Relaxed point defects in WO3 (P21/c)

Each is one defect in a periodic cell, named by the atoms that it adds and removes. Nearby atoms may have rearranged, and its site needn't be the most stable one. Unless it was free, the lattice is the bulk crystal's, which may come from another functional.

Nb in place of one W atom (NbO48W15, charge -1), loosely relaxed in r2SCAN:
64
Lattice="7.3412 -7.5537 -0.0122 -7.3412 -7.5537 0.0122 7.235 0 -7.7516" pbc="T T T"
O 8.774 -11.615 -7.703
O 5.655 -7.642 -7.702
O 12.982 -7.632 -7.712
O 8.79 -4.042 -7.712
O 3.575 -11.604 -6.124
O 9.35 -9.512 -6.059
W 1.775 -7.737 -6.055
W 9.115 -7.74 -6.067
O 10.927 -7.276 -6.056
O 3.591 -4.052 -6.098
W 5.394 -11.105 -6.03
O 2.006 -9.51 -6.04
O 3.588 -7.271 -6.049
W 5.407 -3.55 -6.038
O 5.726 -13.161 -5.931
O 5.728 -5.591 -5.929
O 5.125 -9.359 -5.721
O 5.122 -1.815 -5.672
W 1.749 -11.519 -5.563
O 7.272 -11.047 -5.578
O -0.078 -7.838 -5.552
O 7.263 -7.835 -5.555
W -1.885 -7.334 -5.567
W 5.457 -7.327 -5.585
O 1.505 -5.738 -5.577
O 8.843 -5.738 -5.601
W 1.746 -3.964 -5.562
O 7.269 -3.496 -5.549
O 5.149 -11.428 -4.018
O 2.022 -7.825 -3.918
O 9.362 -7.823 -3.933
O 5.18 -3.874 -3.912
O 2.072 -3.695 -3.856
O 2.049 -11.261 -3.849
O -2.122 -7.283 -3.822
O 5.206 -7.257 -3.849
O -0.036 -11.614 -2.199
Nb 5.475 -11.132 -2.245
O -1.605 -9.39 -2.153
O 5.768 -9.279 -2.201
W 1.774 -7.771 -2.172
W 9.115 -7.768 -2.186
O -0.025 -7.255 -2.183
O 7.334 -7.226 -2.186
O 0.037 -4.096 -2.229
W 5.477 -3.617 -2.191
O 2.133 -13.286 -2.049
O 2.145 -5.745 -2.043
O 1.472 -9.501 -1.842
O 1.505 -1.95 -1.842
W 1.825 -11.555 -1.689
O -3.698 -7.856 -1.688
O 3.634 -7.835 -1.694
W -1.886 -7.389 -1.672
W 5.461 -7.406 -1.688
O -2.145 -5.634 -1.675
O 5.229 -5.608 -1.721
W 1.812 -4.014 -1.705
O 3.643 -3.489 -1.679
O 3.57 -10.993 -1.643
O -1.578 -11.086 -0.032
O -5.748 -7.483 -0.023
O 1.584 -7.486 -0.034
O -1.544 -3.479 -0.005

Nb in place of one W atom (NbO48W15, charge +1), loosely relaxed in r2SCAN:
64
Lattice="7.3412 -7.5537 -0.0122 -7.3412 -7.5537 0.0122 7.235 0 -7.7516" pbc="T T T"
O 13.097 -7.518 -7.756
O 8.825 -11.599 -7.697
O 5.635 -11.214 -7.74
O 5.665 -7.654 -7.662
O 8.849 -4.014 -7.699
O 5.644 -3.513 -7.727
O 10.837 -7.326 -6.278
O 9.32 -9.541 -6.074
W 1.771 -7.801 -6.083
W 9.065 -7.779 -6.141
O 3.62 -11.711 -5.997
W 5.398 -11.127 -5.995
O 2.08 -9.559 -6.022
O 3.598 -7.257 -6.029
O 3.6 -4.093 -6.044
W 5.424 -3.71 -6.001
O 5.747 -5.634 -5.868
Nb 5.416 -0.075 -5.835
O 5.07 -9.387 -5.739
O 7.263 -11.038 -5.584
O 1.496 -5.763 -5.607
O 8.797 -5.762 -5.642
O 7.272 -3.497 -5.571
O 5.857 -13.155 -5.516
W 1.76 -11.561 -5.542
O -0.013 -7.923 -5.522
O 7.206 -7.874 -5.518
W 5.42 -7.398 -5.544
W 1.732 -4.001 -5.547
O 5.056 -1.923 -5.528
O 5.127 -13.862 -4.412
O 9.344 -7.798 -3.999
O 5.21 -11.269 -3.859
O 2.085 -7.82 -3.903
O 5.224 -3.89 -3.877
O 2.025 -11.314 -3.822
O 5.147 -7.363 -3.796
O 2.027 -3.742 -3.834
W 9.132 -7.747 -2.257
O -0.088 -7.317 -2.347
O 7.322 -7.293 -2.258
W 1.774 -7.769 -2.184
W 5.483 -3.568 -2.17
O -0.028 -11.586 -2.124
W 5.478 -11.11 -2.138
O -1.613 -9.354 -2.15
O 5.718 -9.339 -2.057
O -0.021 -3.982 -2.127
O 2.095 -13.297 -2.024
O -3.585 -7.751 -1.953
O 2.05 -5.739 -2.023
O 1.546 -9.511 -1.863
O 1.605 -1.933 -1.891
W 5.447 -7.346 -1.769
O 5.233 -5.594 -1.79
W 1.817 -11.558 -1.683
W 1.825 -3.989 -1.69
O 3.656 -3.513 -1.673
O 3.646 -11.068 -1.65
O 3.64 -7.781 -1.637
W -1.822 -7.338 -1.599
O -2.032 -5.568 -1.641
O -5.696 -7.557 -0.06
O 1.404 -7.534 -0.088

Nb in place of one W atom (NbO48W15, charge +3, atomic moments summing to 1.7 μB), loosely relaxed in r2SCAN:
64
Lattice="7.3412 -7.5537 -0.0122 -7.3412 -7.5537 0.0122 7.235 0 -7.7516" pbc="T T T"
O 5.546 -7.749 -7.683
O 12.867 -7.573 -7.675
O 5.782 -3.401 -7.678
W 5.427 -11.085 -6.182
O 3.614 -4.012 -6.162
O 3.628 -11.545 -6.059
O 1.948 -9.533 -6.068
W 1.789 -7.755 -6.08
W 9.136 -7.761 -6.085
O 9.347 -9.531 -6.048
O 3.613 -7.368 -5.944
O 10.956 -7.289 -5.938
O 5.684 -5.608 -5.95
W 5.365 -3.526 -5.876
O 5.678 -13.06 -5.832
O -0.083 -7.775 -5.674
O 7.285 -7.828 -5.687
O 1.563 -5.739 -5.679
O 8.891 -5.74 -5.704
O 5.205 -9.432 -5.563
W 5.478 -7.327 -5.569
W 1.744 -3.965 -5.588
W 9.061 -3.969 -5.622
O 5.153 -1.8 -5.575
O 7.253 -11.117 -5.541
W -1.875 -7.272 -5.532
O 7.241 -3.565 -5.542
O 9.248 -7.792 -3.957
O 1.917 -11.289 -3.88
O 1.917 -7.806 -3.944
O 5.093 -3.932 -3.929
O 2.151 -3.746 -3.899
O -1.991 -7.23 -3.777
O 5.365 -7.231 -3.811
O 4.287 -11.332 -3.209
O 0.111 -4.177 -2.466
O -1.573 -9.398 -2.269
O -0.131 -11.77 -2.229
W 1.82 -7.82 -2.183
W 9.133 -7.801 -2.191
W 5.388 -3.561 -2.215
O 2.139 -13.278 -2.096
O 5.879 -9.277 -2.136
O 3.684 -11.068 -2.049
O 0.019 -7.304 -2.047
O 7.347 -7.189 -2.048
O 2.206 -5.766 -2.042
O 1.545 -9.578 -1.914
O 1.483 -1.974 -1.901
W 1.606 -11.606 -1.811
O -3.667 -7.856 -1.826
O 3.689 -7.895 -1.847
W 1.874 -4.051 -1.756
Nb -1.496 -3.505 -1.799
W 5.479 -7.313 -1.67
O 5.145 -5.559 -1.664
O 3.639 -3.398 -1.657
W -1.859 -7.355 -1.649
O -2.064 -5.608 -1.553
O 1.616 -11.543 -0.054
O -1.515 -10.938 -0.134
O -5.6 -7.505 -0.072
O 1.756 -7.544 -0.082
O 1.537 -4.034 -0.032

Nb in place of one W atom (NbO48W15, atomic moments summing to 0.8 μB), loosely relaxed in r2SCAN:
64
Lattice="7.3412 -7.5537 -0.0122 -7.3412 -7.5537 0.0122 7.235 0 -7.7516" pbc="T T T"
O 8.823 -11.598 -7.715
O 5.612 -7.629 -7.692
O 12.986 -7.616 -7.745
O 8.822 -4.045 -7.715
O 3.589 -11.601 -6.076
W 5.405 -11.132 -6.063
O 2.046 -9.528 -6.058
O 9.371 -9.519 -6.056
W 1.78 -7.761 -6.062
W 9.114 -7.75 -6.076
O 10.871 -7.223 -6.051
O 3.591 -4.078 -6.079
W 5.395 -3.575 -6.055
O 3.594 -7.265 -6.013
O 5.768 -13.054 -5.904
O 5.729 -5.607 -5.903
O 5.14 -9.376 -5.68
O 5.099 -1.86 -5.694
W 1.736 -11.519 -5.553
O 7.288 -11.012 -5.589
O 7.263 -7.842 -5.559
W 5.458 -7.353 -5.579
O 1.5 -5.738 -5.593
O 8.823 -5.734 -5.599
W 1.741 -3.968 -5.552
O 7.272 -3.491 -5.587
O -0.001 -7.894 -5.514
Nb -1.877 -7.316 -5.54
O 5.2 -11.388 -3.902
O 2.007 -7.817 -3.912
O 9.346 -7.829 -3.93
O 5.21 -3.853 -3.913
O 2.032 -11.256 -3.84
O 5.232 -7.291 -3.828
O 2.035 -3.708 -3.837
O -2.101 -7.271 -3.706
O -0.032 -11.604 -2.168
W 5.491 -11.132 -2.189
O 5.738 -9.361 -2.162
W 1.778 -7.779 -2.159
W 9.108 -7.777 -2.184
O 7.317 -7.253 -2.194
O -0.031 -4.054 -2.173
W 5.491 -3.58 -2.197
O 2.109 -13.288 -2.057
O -1.613 -9.364 -2.14
O -0.023 -7.259 -2.131
O 2.107 -5.736 -2.049
O 1.508 -9.516 -1.847
O 1.501 -1.958 -1.842
W 1.832 -11.558 -1.704
O 3.636 -11.04 -1.685
O -3.713 -7.828 -1.675
O 3.642 -7.832 -1.716
W 5.457 -7.355 -1.705
W -1.902 -7.344 -1.678
O -2.123 -5.575 -1.656
O 5.218 -5.583 -1.715
W 1.829 -4.003 -1.704
O 3.635 -3.491 -1.692
O 1.593 -7.503 -0.051
O -1.592 -11.045 -0.05
O -5.737 -7.491 -0.035
O -1.583 -3.514 -0.043

Nb in place of one W atom (NbO48W15, charge +2, atomic moments summing to 0.8 μB), loosely relaxed in r2SCAN:
64
Lattice="7.3412 -7.5537 -0.0122 -7.3412 -7.5537 0.0122 7.235 0 -7.7516" pbc="T T T"
O 8.81 -11.575 -7.718
O 5.587 -7.813 -7.734
O 12.838 -7.603 -7.661
O 8.912 -4.049 -7.7
O 5.691 -3.19 -7.662
W 5.43 -10.999 -6.132
W 1.768 -7.737 -6.058
W 9.122 -7.738 -6.056
O 5.696 -5.56 -6.078
O 3.615 -3.983 -6.069
O 3.646 -11.547 -6.015
O 1.984 -9.508 -6.01
O 9.347 -9.506 -6.006
O 3.58 -7.276 -6.012
O 5.714 -13.035 -5.923
O 10.942 -7.267 -5.89
W 5.39 -3.475 -5.8
O 5.131 -9.308 -5.698
O 7.258 -7.775 -5.666
O 7.258 -11.012 -5.61
O -0.104 -7.776 -5.611
W 5.45 -7.251 -5.578
O 1.516 -5.714 -5.644
O 8.883 -5.721 -5.626
W 1.738 -3.95 -5.556
O 7.264 -3.514 -5.558
W 5.461 -14.757 -5.525
W 1.774 -11.512 -5.547
O 5.143 -1.773 -5.442
O 5.283 -11.176 -3.859
O 1.945 -7.793 -3.919
O 9.225 -7.823 -3.896
O 5.187 -3.998 -3.909
O 2.017 -11.29 -3.825
O -2.021 -7.085 -3.762
O 5.288 -7.078 -3.841
O 2.016 -3.761 -3.836
O 5.597 -10.044 -3.238
O -1.561 -9.363 -2.371
O -0.068 -11.604 -2.192
W 1.804 -7.801 -2.167
W 5.467 -3.574 -2.183
O 7.146 -7.603 -2.128
O 0.007 -7.28 -2.065
O 0.02 -4.128 -2.109
W 1.759 -0.287 -2.137
O 1.99 -13.346 -2.023
O 2.226 -5.784 -2.015
O 1.513 -9.527 -1.864
O 3.786 -8.028 -1.896
O -3.697 -7.901 -1.788
O 3.662 -3.425 -1.76
O 1.553 -2.021 -1.835
W 1.784 -11.591 -1.705
O 3.587 -11.064 -1.711
W -1.862 -7.548 -1.687
W 1.84 -4.063 -1.696
W 5.413 -7.222 -1.619
Nb -1.859 -3.878 -1.621
O -2.182 -5.715 -1.493
O 5.161 -5.487 -1.529
O -1.576 -10.869 -0.126
O 1.781 -7.525 -0.054
O -5.727 -7.523 -0.045

N in place of one O atom (NO47W16, charge -1), loosely relaxed in r2SCAN:
64
Lattice="7.3412 -7.5537 -0.0122 -7.3412 -7.5537 0.0122 7.235 0 -7.7516" pbc="T T T"
O 8.815 -11.596 -7.716
O 5.641 -7.648 -7.704
O 8.807 -4.043 -7.717
O 3.581 -11.603 -6.088
W 5.412 -11.162 -6.065
O 9.357 -9.519 -6.05
W 1.745 -7.751 -6.066
W 9.123 -7.742 -6.074
O 3.579 -7.3 -6.053
O 10.909 -7.273 -6.072
O 3.596 -4.051 -6.083
W 5.406 -3.561 -6.053
O 2.005 -9.524 -6.049
O 5.72 -13.107 -5.919
O 5.709 -5.604 -5.924
O 5.151 -9.41 -5.686
O 5.132 -1.828 -5.714
W 1.747 -11.514 -5.554
O 7.282 -11.048 -5.576
O -0.053 -7.843 -5.564
O 7.271 -7.829 -5.559
W 5.449 -7.363 -5.618
O 1.517 -5.731 -5.588
O 8.843 -5.731 -5.596
W 1.746 -3.959 -5.553
O 7.267 -3.501 -5.572
W -1.904 -7.33 -5.489
O 5.186 -11.419 -3.9
O 2.018 -7.819 -3.911
O 9.384 -7.828 -3.922
O 5.206 -7.3 -3.866
O 5.201 -3.846 -3.915
O 2.046 -11.249 -3.839
N -2.102 -7.268 -3.776
O 2.048 -3.697 -3.837
O -0.026 -11.604 -2.185
W 5.491 -11.145 -2.192
O 5.729 -9.372 -2.183
W 1.769 -7.771 -2.167
W 9.11 -7.77 -2.183
O 7.319 -7.264 -2.241
O -0.029 -4.053 -2.187
W 5.493 -3.587 -2.194
O 2.108 -13.279 -2.058
O -1.611 -9.371 -2.139
O -0.015 -7.252 -2.144
O 2.112 -5.725 -2.053
O 1.506 -9.515 -1.844
O 1.503 -1.959 -1.842
W 1.832 -11.546 -1.703
O 3.638 -11.037 -1.674
O -3.71 -7.821 -1.66
O 3.638 -7.824 -1.708
W 5.452 -7.362 -1.722
W -1.906 -7.343 -1.698
O 5.223 -5.582 -1.741
W 1.832 -3.993 -1.703
O 3.638 -3.489 -1.679
O -2.126 -5.569 -1.649
O -1.576 -11.062 -0.054
O 5.773 -7.615 -0.028
O -5.76 -7.483 -0.044
O 1.587 -7.492 -0.044
O -1.566 -3.506 -0.043

N in place of one O atom (NO47W16, charge +1, atomic moments summing to 1.4 μB), loosely relaxed in r2SCAN:
64
Lattice="7.3412 -7.5537 -0.0122 -7.3412 -7.5537 0.0122 7.235 0 -7.7516" pbc="T T T"
O 8.806 -11.537 -7.713
O 5.626 -7.646 -7.724
O 12.974 -7.634 -7.731
O 8.828 -4.054 -7.693
W 5.408 -11.116 -6.05
O 9.333 -9.508 -6.057
W 1.781 -7.739 -6.088
W 9.123 -7.734 -6.098
O 3.592 -7.297 -6.058
O 10.933 -7.296 -6.059
O 3.59 -4.034 -6.068
W 5.404 -3.564 -6.053
O 3.588 -11.59 -6.043
O 1.993 -9.512 -6.031
O 5.704 -13.153 -5.912
O 5.704 -5.601 -5.911
O 5.148 -9.381 -5.691
O 5.151 -1.828 -5.696
O 7.266 -11.068 -5.569
O -0.073 -7.817 -5.575
O 7.268 -7.814 -5.589
W -1.878 -7.34 -5.564
W 5.461 -7.342 -5.575
O 1.521 -5.733 -5.613
O 8.87 -5.734 -5.569
O 7.272 -3.522 -5.565
W 1.745 -11.519 -5.524
W 1.745 -3.961 -5.542
O 5.213 -11.431 -3.9
O 2.018 -7.768 -3.933
O 9.354 -7.823 -3.935
O 5.202 -3.866 -3.902
O 2.027 -11.246 -3.793
O -2.122 -7.293 -3.821
O 5.223 -7.298 -3.832
O 2.034 -3.706 -3.824
O -0.023 -11.638 -2.164
W 5.531 -11.177 -2.194
O -1.602 -9.386 -2.152
O 5.736 -9.41 -2.157
W 9.108 -7.823 -2.198
W 1.798 -7.591 -2.21
O -0.032 -7.25 -2.192
O 7.319 -7.305 -2.21
O -0.02 -4.14 -2.157
W 5.496 -3.603 -2.194
N 2.034 -13.268 -2.053
O 2.154 -5.722 -2.077
O 1.466 -9.415 -1.819
O 1.469 -2.029 -1.818
W 1.791 -11.224 -1.666
O 3.631 -11.112 -1.67
O 3.646 -7.873 -1.731
O -3.723 -7.845 -1.725
W -1.885 -7.382 -1.686
W 5.453 -7.379 -1.694
O -2.131 -5.615 -1.69
O 5.22 -5.612 -1.712
W 1.836 -3.938 -1.667
O 3.646 -3.512 -1.661
O -5.738 -7.489 -0.066
O 1.611 -7.446 -0.061
O -1.584 -11.076 -0.038
O -1.578 -3.527 -0.04

N in place of one O atom (NO47W16, charge +3), loosely relaxed in r2SCAN:
64
Lattice="7.3412 -7.5537 -0.0122 -7.3412 -7.5537 0.0122 7.235 0 -7.7516" pbc="T T T"
O 8.877 -11.622 -7.714
O 9.147 -7.454 -7.746
O 5.32 -7.249 -7.671
O 12.713 -7.047 -7.676
O 9.016 -4.056 -7.713
O 5.032 -1.988 -6.215
W 5.322 -11.022 -6.124
O 9.356 -9.577 -6.054
O 4.935 -9.301 -6.079
W 5.416 -3.939 -6.073
O 2.141 -9.546 -6.019
W 1.845 -7.796 -6.018
W 9.119 -7.811 -6.028
O 3.599 -4.233 -5.967
W 5.395 -0.281 -5.998
O 3.729 -11.867 -5.864
O 7.221 -7.969 -5.894
O -0.119 -7.979 -5.804
O 7.123 -11.272 -5.707
O 3.598 -7.197 -5.672
O 7.289 -3.503 -5.735
W 5.461 -7.478 -5.564
O 10.96 -7.375 -5.612
O 1.435 -5.804 -5.57
O 8.8 -5.776 -5.599
O 5.864 -5.686 -5.594
W 1.68 -4.048 -5.599
W 9.072 -4.02 -5.588
O 5.793 -13.529 -4.654
N -1.751 -7.042 -4.068
O 5.305 -3.513 -4.025
O 1.952 -11.249 -3.865
O 5.303 -10.87 -3.922
O 1.771 -7.867 -3.895
O 8.986 -7.85 -3.924
O 1.887 -3.688 -3.902
O 5.52 -7.692 -3.807
W -1.831 -10.984 -2.255
W 5.51 -11.01 -2.182
W 9.125 -7.754 -2.172
O 5.19 -5.54 -2.17
O 2.085 -13.254 -2.092
O -0.05 -11.508 -2.147
O -1.578 -9.223 -2.068
O -3.657 -7.763 -2.073
W 1.77 -7.751 -2.14
O 2.113 -5.699 -2.11
O -0.019 -3.971 -2.121
O -2.167 -5.495 -2.028
O 3.675 -7.781 -1.888
O -0.024 -7.17 -1.932
O 7.318 -7.199 -1.874
O 3.648 -3.424 -1.871
O 1.509 -9.464 -1.761
W 5.455 -7.24 -1.823
O 1.545 -1.915 -1.775
W 1.844 -11.53 -1.715
O 3.629 -10.996 -1.75
O 5.762 -9.31 -1.677
W -1.895 -7.218 -1.674
W 1.855 -3.979 -1.72
O -1.747 -11.244 -0.108
O -1.65 -3.97 -0.052
O -5.43 -7.484 0.008

N in place of one O atom (NO47W16, atomic moments summing to 0.7 μB), loosely relaxed in r2SCAN:
64
Lattice="7.3412 -7.5537 -0.0122 -7.3412 -7.5537 0.0122 7.235 0 -7.7516" pbc="T T T"
O 8.842 -11.639 -7.723
O 5.642 -7.614 -7.713
O 12.981 -7.62 -7.726
O 8.82 -4.042 -7.677
O 9.341 -9.526 -6.057
W 1.78 -7.744 -6.071
W 9.119 -7.748 -6.087
O 3.591 -7.288 -6.062
O 10.931 -7.294 -6.073
O 3.596 -4.049 -6.058
O 3.592 -11.604 -6.048
W 5.409 -11.107 -6.045
O 2.003 -9.518 -6.018
W 5.409 -3.555 -6.038
O 5.713 -13.146 -5.916
O 5.72 -5.593 -5.907
O 5.138 -9.373 -5.696
O 5.142 -1.819 -5.694
O 7.272 -11.061 -5.588
O -0.078 -7.827 -5.57
O 7.265 -7.832 -5.569
W -1.882 -7.332 -5.571
W 5.462 -7.333 -5.581
O 1.511 -5.741 -5.609
O 8.852 -5.746 -5.605
W 1.747 -11.531 -5.548
W 1.752 -3.968 -5.542
O 7.275 -3.509 -5.549
O 5.213 -11.406 -3.909
O 2.018 -7.783 -3.94
O 9.371 -7.795 -3.938
O 5.187 -3.849 -3.913
O 2.047 -11.309 -3.808
O -2.131 -7.277 -3.831
O 5.208 -7.286 -3.843
O 2.027 -3.722 -3.827
O -0.048 -11.552 -2.171
W 5.489 -11.138 -2.192
O -1.629 -9.356 -2.154
O 5.751 -9.366 -2.164
W 9.103 -7.794 -2.196
W 1.761 -7.722 -2.199
O 7.307 -7.307 -2.221
O -0.041 -7.242 -2.199
W 5.493 -3.582 -2.199
O -0.033 -4.076 -2.138
N 2.102 -13.287 -2.016
O 2.111 -5.723 -2.035
O 1.488 -9.457 -1.866
O 1.504 -1.996 -1.834
W 1.844 -11.478 -1.709
O 3.667 -10.975 -1.672
O -3.699 -7.861 -1.698
O 3.64 -7.821 -1.718
W -1.901 -7.367 -1.679
W 5.445 -7.372 -1.693
O -2.153 -5.592 -1.703
O 5.24 -5.594 -1.718
W 1.827 -3.983 -1.667
O 3.637 -3.506 -1.663
O -1.595 -11.061 -0.032
O -5.745 -7.496 -0.048
O 1.587 -7.484 -0.046
O -1.576 -3.513 -0.023

N in place of one O atom (NO47W16, charge +2, atomic moments summing to 0.7 μB), loosely relaxed in r2SCAN:
64
Lattice="7.3412 -7.5537 -0.0122 -7.3412 -7.5537 0.0122 7.235 0 -7.7516" pbc="T T T"
O 5.619 -7.775 -7.683
O 12.95 -7.579 -7.675
O 5.73 -3.469 -7.681
O 3.603 -11.559 -6.172
W 5.393 -11.103 -6.158
W 9.135 -7.755 -6.098
W 1.791 -7.743 -6.089
O 3.614 -4.034 -6.132
O 1.952 -9.526 -6.047
O 9.356 -9.531 -6.034
O 3.611 -7.36 -6.021
O 10.955 -7.295 -6.008
O 5.694 -5.627 -5.918
O 5.673 -13.052 -5.82
W 5.343 -3.561 -5.782
O 1.535 -5.719 -5.707
O 8.862 -5.735 -5.743
W 9.056 -3.967 -5.66
O 7.248 -11.088 -5.573
O -0.092 -7.768 -5.586
O 7.281 -7.842 -5.614
W 1.717 -3.948 -5.597
O 7.23 -3.537 -5.582
O 5.135 -1.822 -5.561
O 5.157 -9.457 -5.528
W 5.478 -7.353 -5.544
W -1.877 -7.274 -5.509
O 9.334 -7.775 -3.955
O 1.952 -11.318 -3.925
O 1.998 -7.763 -3.949
O 5.119 -3.95 -3.899
O 2.105 -3.752 -3.894
O 5.288 -7.253 -3.799
O -2.077 -7.216 -3.772
O 4.467 -11.429 -3.302
O -0.002 -4.12 -2.41
O -0.066 -11.632 -2.253
N 3.78 -11.207 -2.191
O -1.622 -9.381 -2.247
W 1.818 -7.774 -2.204
W 9.139 -7.779 -2.212
W 5.469 -3.566 -2.164
O 2.074 -13.291 -2.074
O 0.004 -7.337 -2.128
O 7.328 -7.261 -2.144
O 2.13 -5.733 -2.05
O 5.819 -9.361 -2.032
O 1.617 -9.552 -1.947
O 1.517 -1.98 -1.938
W 1.754 -11.557 -1.816
O 3.693 -7.82 -1.771
W 1.859 -3.995 -1.772
O -3.674 -7.8 -1.74
W -1.596 -3.535 -1.724
O 3.648 -3.474 -1.667
W -1.855 -7.357 -1.619
W 5.485 -7.299 -1.647
O 5.23 -5.534 -1.614
O -1.99 -5.594 -1.477
O 1.714 -11.493 -0.062
O -1.516 -10.913 -0.111
O 1.677 -7.554 -0.079
O -5.696 -7.529 -0.063
O 1.51 -3.988 -0.048

Ta in place of one W atom (O48TaW15, charge -1), loosely relaxed in r2SCAN:
64
Lattice="7.3412 -7.5537 -0.0122 -7.3412 -7.5537 0.0122 7.235 0 -7.7516" pbc="T T T"
O 8.815 -11.591 -7.719
O 5.637 -7.631 -7.736
O 13.006 -7.614 -7.74
O 8.809 -4.044 -7.721
O 3.581 -11.607 -6.087
W 5.414 -11.166 -6.07
O 2.031 -9.522 -6.059
O 9.381 -9.51 -6.06
W 1.752 -7.755 -6.06
W 9.115 -7.74 -6.084
O 10.879 -7.227 -6.068
O 3.595 -4.07 -6.089
W 5.402 -3.585 -6.052
O 3.587 -7.275 -6.046
O 5.759 -13.072 -5.902
O 5.725 -5.616 -5.921
O 5.14 -9.398 -5.699
O 5.109 -1.856 -5.692
W 1.745 -11.514 -5.556
O 7.291 -11.002 -5.583
O 7.262 -7.84 -5.558
W 5.444 -7.374 -5.598
O 1.506 -5.72 -5.588
O 8.815 -5.724 -5.596
W 1.741 -3.953 -5.553
O 7.27 -3.486 -5.578
O -0.015 -7.861 -5.501
Ta -1.892 -7.343 -5.539
O 5.19 -11.395 -3.9
O 2.059 -7.819 -3.906
O 9.367 -7.828 -3.92
O 5.202 -3.871 -3.911
O 2.047 -11.251 -3.839
O 5.21 -7.3 -3.846
O 2.05 -3.692 -3.836
O -2.149 -7.271 -3.726
O -0.028 -11.608 -2.182
W 5.491 -11.142 -2.19
O -1.612 -9.376 -2.159
O 5.737 -9.369 -2.165
W 1.781 -7.771 -2.17
W 9.123 -7.773 -2.178
O -0.013 -7.261 -2.177
O 7.317 -7.259 -2.213
O -0.028 -4.056 -2.187
W 5.492 -3.588 -2.196
O 2.11 -13.28 -2.056
O 2.115 -5.728 -2.054
O 1.509 -9.514 -1.849
O 1.503 -1.959 -1.838
W 1.832 -11.547 -1.706
O 3.64 -11.038 -1.673
O -3.716 -7.824 -1.652
O 3.648 -7.827 -1.686
W 5.463 -7.363 -1.704
W -1.896 -7.342 -1.72
O -2.117 -5.568 -1.661
O 5.221 -5.591 -1.721
W 1.831 -3.994 -1.708
O 3.64 -3.49 -1.68
O -1.578 -11.064 -0.058
O 1.567 -7.495 -0.052
O -5.778 -7.484 -0.029
O -1.568 -3.509 -0.04

Ta in place of one W atom (O48TaW15, charge +1), loosely relaxed in r2SCAN:
64
Lattice="7.3412 -7.5537 -0.0122 -7.3412 -7.5537 0.0122 7.235 0 -7.7516" pbc="T T T"
O 13.079 -7.506 -7.755
O 8.828 -11.601 -7.694
O 5.638 -11.218 -7.734
O 5.659 -7.653 -7.669
O 8.851 -4.019 -7.697
O 5.645 -3.493 -7.722
O 10.842 -7.344 -6.261
O 9.308 -9.544 -6.074
W 1.75 -7.807 -6.081
W 9.051 -7.784 -6.138
O 3.622 -11.713 -5.993
W 5.402 -11.127 -5.988
O 2.074 -9.563 -6.023
O 3.596 -7.267 -6.025
O 3.603 -4.082 -6.039
W 5.427 -3.685 -5.995
Ta 12.74 -7.61 -5.872
O 5.74 -5.625 -5.876
O 5.08 -9.392 -5.737
O 7.264 -11.057 -5.575
W 5.409 -7.38 -5.556
O 1.504 -5.768 -5.604
O 8.803 -5.766 -5.641
O 7.274 -3.503 -5.568
O 5.845 -13.182 -5.522
W 1.766 -11.564 -5.54
O -0.028 -7.924 -5.547
O 7.204 -7.871 -5.534
W 1.738 -4.006 -5.545
O 5.073 -1.902 -5.526
O 5.13 -13.9 -4.392
O 9.332 -7.801 -3.997
O 5.212 -11.282 -3.856
O 2.077 -7.824 -3.909
O 5.225 -3.884 -3.874
O 2.026 -11.315 -3.819
O 5.155 -7.353 -3.803
O 2.031 -3.744 -3.831
W 9.139 -7.748 -2.254
O -0.085 -7.312 -2.345
W -1.855 -11.117 -2.154
W 1.778 -7.771 -2.186
O 7.323 -7.291 -2.248
O -0.027 -11.587 -2.12
W 5.48 -11.109 -2.137
O -1.609 -9.352 -2.145
O 5.719 -9.336 -2.064
O -0.02 -3.979 -2.122
O 2.096 -13.297 -2.023
O -3.581 -7.747 -1.968
O 2.053 -5.739 -2.025
O 1.544 -9.511 -1.862
O 1.608 -1.933 -1.888
W 5.451 -7.342 -1.784
O 5.23 -5.593 -1.795
W 1.819 -11.558 -1.681
O 3.642 -7.783 -1.65
W 1.828 -3.99 -1.688
O 3.658 -3.511 -1.667
O 3.646 -11.065 -1.648
W -1.819 -7.331 -1.607
O -2.031 -5.561 -1.628
O -5.688 -7.558 -0.062
O 1.416 -7.534 -0.09

Ta in place of one W atom (O48TaW15, charge +3), loosely relaxed in r2SCAN:
64
Lattice="7.3412 -7.5537 -0.0122 -7.3412 -7.5537 0.0122 7.235 0 -7.7516" pbc="T T T"
O 8.827 -11.58 -7.712
O 5.572 -7.8 -7.724
O 12.818 -7.583 -7.654
O 8.942 -4.054 -7.695
O 5.661 -3.199 -7.69
W 5.434 -10.979 -6.133
W 1.762 -7.74 -6.056
W 9.112 -7.732 -6.055
O 5.673 -5.54 -6.083
O 3.611 -3.964 -6.058
O 3.653 -11.526 -5.962
O 1.973 -9.511 -6.008
O 9.308 -9.511 -6.002
O 3.575 -7.278 -5.998
O 5.691 -13.019 -5.9
O 10.935 -7.287 -5.872
W 5.402 -3.462 -5.822
O 5.156 -9.281 -5.708
O 7.256 -7.741 -5.686
O 7.252 -11.022 -5.587
O -0.105 -7.757 -5.621
W 5.436 -7.233 -5.578
O 1.529 -5.718 -5.647
O 8.902 -5.725 -5.625
W 1.756 -3.954 -5.555
O 7.263 -3.521 -5.59
W 5.458 -14.751 -5.527
W 1.775 -11.511 -5.543
O 5.162 -1.759 -5.475
O 1.931 -7.8 -3.921
O 9.205 -7.832 -3.898
O 5.2 -3.983 -3.925
O 1.979 -11.289 -3.822
O 5.345 -11.097 -3.846
O -2.011 -7.107 -3.762
O 5.296 -7.074 -3.839
O 2.007 -3.768 -3.835
O 5.624 -10.004 -3.185
O -1.557 -9.373 -2.36
O -0.068 -11.612 -2.172
W 1.795 -7.814 -2.165
W 5.472 -3.588 -2.196
O 7.139 -7.625 -2.115
O 0.01 -7.304 -2.057
O 0.014 -4.103 -2.107
W 1.753 -0.292 -2.136
O 1.974 -13.359 -2.023
O 2.21 -5.787 -2.017
O 1.533 -9.542 -1.857
O 3.789 -8.043 -1.91
O 3.602 -11.113 -1.77
O -3.702 -7.902 -1.796
O 3.661 -3.433 -1.774
O 1.552 -2.026 -1.83
W 1.789 -11.602 -1.701
W -1.871 -7.567 -1.681
W 1.85 -4.062 -1.69
W 5.408 -7.224 -1.622
Ta -1.857 -3.905 -1.622
O -2.158 -5.73 -1.523
O 5.151 -5.491 -1.547
O -1.59 -10.879 -0.122
O 1.801 -7.529 -0.055
O -5.722 -7.532 -0.044
